Relaxed structures: Fm-3m YP(100) on P63/mmc InSe(0001)

5 cells of YP(100) on 6 of InSe(0001), with [011] along [11-20]; the film is strained by +4.3% and +0.4% in the plane and −0.4% along its normal. The learned potential PET-MAD placed the film on the substrate, for up to three pairs of terminations. DFT then relaxed up to 6 Å on each side of the interface, with the rest of the substrate held and the rest of the film rigid, and the same atoms of each slab alone.

The interface (36 In, 25 P, 36 Se and 25 Y atoms), relaxed in r2SCAN+rVV10:
122
Lattice="4.0256 0 0 0 20.9178 0 0 0 50.4" pbc="T T F"
Se 0.006 2.33 6.859
Se 2.019 5.816 6.859
Se 0.006 9.303 6.859
Se 2.019 12.789 6.859
Se 0.006 16.275 6.859
Se 2.019 19.762 6.859
In 2.019 1.17 8.128
In 0.006 4.656 8.128
In 2.019 8.142 8.128
In 0.006 11.629 8.128
In 2.019 15.115 8.128
In 0.006 18.601 8.128
In 2.013 1.162 10.926
In 0 4.648 10.926
In 2.013 8.135 10.926
In 0 11.621 10.926
In 2.013 15.107 10.926
In 0 18.594 10.926
Se 0 2.324 12.193
Se 2.013 5.811 12.193
Se 0 9.297 12.193
Se 2.013 12.783 12.193
Se 0 16.269 12.193
Se 2.013 19.756 12.193
Se 2.013 1.162 15.322
Se 0 4.648 15.322
Se 2.013 8.135 15.322
Se 0 11.621 15.322
Se 2.013 15.107 15.322
Se 0 18.594 15.322
In 0 2.324 16.59
In 2.013 5.811 16.59
In 0 9.297 16.59
In 2.013 12.783 16.59
In 0 16.269 16.59
In 2.013 19.756 16.59
In 0 2.324 19.381
In 2.013 5.811 19.381
In 0 9.297 19.381
In 2.013 12.783 19.381
In 0 16.269 19.381
In 2.013 19.756 19.381
Se 2.013 1.162 20.649
Se 0 4.648 20.649
Se 2.013 8.135 20.649
Se 0 11.621 20.649
Se 2.013 15.107 20.649
Se 0 18.594 20.649
Se 0 2.324 23.778
Se 2.013 5.811 23.778
Se 0 9.297 23.778
Se 2.013 12.783 23.778
Se 0 16.269 23.778
Se 2.013 19.756 23.778
In 2.006 1.158 25.012
In 0.009 4.636 25.042
In 2.005 15.122 25.046
In 0.007 18.597 25.009
In 2.005 8.129 25.064
In 0.009 11.628 25.062
In 1.982 1.125 27.762
In 0.037 4.555 27.838
In 1.99 15.199 27.838
In 0.038 18.64 27.751
In 2.001 8.079 27.897
In 0.035 11.656 27.891
Se 2.067 19.748 29.044
Se 3.977 2.22 29.09
Se 2.073 5.718 29.143
Se 2.074 12.878 29.144
Se 3.98 16.369 29.106
Se 3.989 9.3 29.161
Y 3.12 0.931 32.347
P 1.122 3.033 32.272
Y 3.086 5.124 32.338
P 1.083 7.208 32.264
Y 3.125 9.283 32.332
P 1.083 11.355 32.264
Y 3.088 13.438 32.337
P 1.123 15.526 32.274
Y 3.119 17.625 32.347
P 1.06 19.737 32.283
P 3.11 0.919 35.092
Y 1.099 3.016 35.085
P 3.107 5.106 35.094
Y 1.093 7.196 35.084
P 3.108 9.28 35.097
Y 1.094 11.364 35.085
P 3.108 13.454 35.094
Y 1.099 15.543 35.086
P 3.11 17.64 35.092
Y 1.095 19.738 35.088
Y 3.109 0.913 37.907
P 1.096 3.005 37.907
Y 3.109 5.096 37.907
P 1.096 7.188 37.907
Y 3.109 9.28 37.907
P 1.096 11.372 37.907
Y 3.109 13.463 37.907
P 1.096 15.555 37.907
Y 3.109 17.647 37.907
P 1.096 19.739 37.907
P 3.105 0.914 40.711
Y 1.097 3.006 40.743
P 3.105 5.098 40.711
Y 1.097 7.19 40.743
P 3.105 9.281 40.711
Y 1.097 11.373 40.743
P 3.105 13.465 40.711
Y 1.097 15.557 40.743
P 3.105 17.648 40.711
Y 1.097 19.741 40.743
Y 3.109 0.916 43.446
Y 3.109 5.099 43.446
Y 3.109 9.283 43.446
Y 3.109 13.466 43.446
Y 3.109 17.65 43.446
P 1.097 3.007 43.566
P 1.097 7.19 43.566
P 1.097 11.374 43.566
P 1.097 15.557 43.566
P 1.097 19.741 43.566

The strained slab of Fm-3m YP(100) alone (25 P and 25 Y atoms), relaxed in r2SCAN+rVV10:
50
Lattice="4.0256 0 0 0 20.9178 0 0 0 25.6" pbc="T T F"
P 1.104 3.004 7.139
P 1.105 7.188 7.139
P 1.105 11.371 7.139
P 1.104 15.555 7.139
P 1.104 19.738 7.139
Y 3.117 0.912 7.262
Y 3.117 5.096 7.262
Y 3.118 9.28 7.262
Y 3.117 13.463 7.262
Y 3.117 17.647 7.262
P 3.118 0.912 9.992
Y 1.105 3.003 9.974
P 3.118 5.095 9.992
Y 1.105 7.187 9.974
P 3.118 9.279 9.992
Y 1.105 11.371 9.974
P 3.118 13.463 9.992
Y 1.105 15.554 9.974
P 3.118 17.646 9.992
Y 1.105 19.738 9.974
Y 3.118 0.911 12.801
P 1.105 3.003 12.801
Y 3.118 5.095 12.801
P 1.105 7.187 12.801
Y 3.118 9.278 12.801
P 1.105 11.37 12.801
Y 3.118 13.462 12.801
P 1.105 15.554 12.801
Y 3.118 17.645 12.801
P 1.105 19.737 12.801
P 3.115 0.913 15.605
Y 1.106 3.005 15.636
P 3.115 5.096 15.605
Y 1.106 7.188 15.636
P 3.115 9.28 15.605
Y 1.106 11.372 15.636
P 3.115 13.463 15.605
Y 1.106 15.556 15.636
P 3.115 17.647 15.605
Y 1.106 19.739 15.636
Y 3.118 0.914 18.34
Y 3.118 5.098 18.34
Y 3.118 9.282 18.34
Y 3.118 13.465 18.34
Y 3.118 17.649 18.34
P 1.106 3.005 18.46
P 1.106 7.189 18.46
P 1.106 11.372 18.46
P 1.106 15.556 18.46
P 1.106 19.739 18.46
